Relaxed point defects in CdIn4SSb4 (Cm)

Each is one defect in a periodic cell, named by the atoms that it adds and removes. Nearby atoms may have rearranged, and its site needn't be the most stable one. Unless it was free, the lattice is the bulk crystal's, which may come from another functional.

One Cd vacancy (Cd4In20S5Sb20, charge -1, atomic moments summing to 0.5 μB), relaxed in r2SCAN+rVV10:
49
Lattice="5.4704 0 -9.5841 9.4821 0 9.5345 7.4763 -11.4033 -0.0248" pbc="T T T"
In 8.611 -2.312 -7.779
Sb 9.491 -4.566 -6.327
In 12.323 -9.094 -5.983
Sb 12.995 -6.861 -4.417
Sb 5.533 -4.539 -4.409
Sb 5.435 -0.009 -4.447
In 8.295 -4.571 -3.77
In 8.203 -0.006 -3.762
In 8.254 -9.297 -3.691
Sb 16.362 -9.149 -2.282
Sb 8.796 -6.89 -2.297
Sb 8.897 -2.27 -2.259
In 11.427 -11.402 -2.014
In 11.568 -6.818 -1.964
In 4.112 -4.565 -1.951
In 11.698 -2.185 -1.954
Sb 1.08 -0.018 -1.835
Sb 12.232 -9.14 -0.516
Sb 4.799 -6.862 -0.475
Sb 12.281 -4.541 -0.49
Sb 4.774 -2.257 -0.489
Sb 12.689 -0.005 -0.492
Cd 14.97 -9.17 0.144
Cd 7.535 -6.763 0.214
Cd 15.02 -4.628 0.183
Cd 7.51 -2.227 0.169
S 15.673 -11.393 1.422
S 8.133 -8.955 1.439
S 15.621 -6.897 1.436
S 15.599 -2.394 1.367
S 8.151 -4.488 1.459
In 10.839 -0.006 1.7
In 10.625 -9.092 1.797
In 18.186 -6.889 1.807
In 10.714 -4.527 1.838
Sb 11.511 -6.838 3.244
Sb 3.928 -0.006 3.248
Sb 18.964 -9.166 3.27
Sb 11.493 -2.251 3.296
In 14.341 -2.305 3.547
In 6.775 -0.012 3.624
In 14.321 -6.827 3.659
In 6.833 -4.585 3.672
Sb 14.99 -9.148 5.076
Sb 7.521 -2.283 5.102
In 10.291 -6.848 5.787
In 10.267 -2.132 5.866
Sb 10.821 -4.538 7.262
In 13.698 -9.222 7.604

One interstitial In atom (Cd5In21S5Sb20, charge +3), relaxed in r2SCAN+rVV10:
51
Lattice="5.4704 0 -9.5841 9.4821 0 9.5345 7.4763 -11.4033 -0.0248" pbc="T T T"
Cd 5.464 -0.115 -9.321
In 8.662 -2.309 -7.758
Sb 9.472 -4.562 -6.294
In 12.219 -9.123 -5.851
Sb 13.041 -6.825 -4.513
Sb 5.562 -0.027 -4.495
In 8.169 -4.317 -3.824
In 8.267 -0.02 -3.732
Sb 8.846 -6.772 -2.403
Sb 16.238 -9.112 -2.279
Sb 1.359 -0.053 -2.316
Sb 8.883 -2.237 -2.161
In 11.685 -6.753 -2.063
In 11.654 -2.297 -1.975
In 4.201 -0.085 -2.043
In 19.019 -9.121 -1.946
In 4.195 -4.54 -1.939
In 9.456 -9.098 -0.866
Sb 12.307 -9.132 -0.522
Sb 4.817 -6.843 -0.478
Sb 12.288 -4.557 -0.46
Sb 12.283 -0.002 -0.503
Sb 4.812 -2.278 -0.433
Cd 7.49 -6.734 0.211
Cd 14.975 -4.59 0.205
Cd 7.494 -2.258 0.246
Cd 15.156 -9.098 0.264
S 15.62 -11.369 1.444
S 15.613 -2.316 1.436
S 8.213 -9.124 1.523
S 15.644 -6.843 1.455
S 8.146 -4.525 1.461
In 18.199 -6.814 1.78
In 10.676 -4.536 1.806
In 10.695 -0.03 1.789
In 10.819 -9.138 2.074
Sb 18.941 -9.131 3.151
Sb 11.54 -6.757 3.282
Sb 11.471 -2.27 3.26
Sb 4.048 -0.1 3.332
In 14.324 -11.401 3.643
In 6.799 -4.555 3.646
In 14.265 -2.29 3.617
In 14.339 -6.845 3.653
Sb 14.953 -4.549 5.099
Sb 7.485 -2.29 5.12
Sb 14.885 -9.13 5.15
In 17.64 -9.128 5.616
In 10.181 -2.517 5.731
In 10.287 -6.817 5.797
Sb 10.907 -4.601 7.384
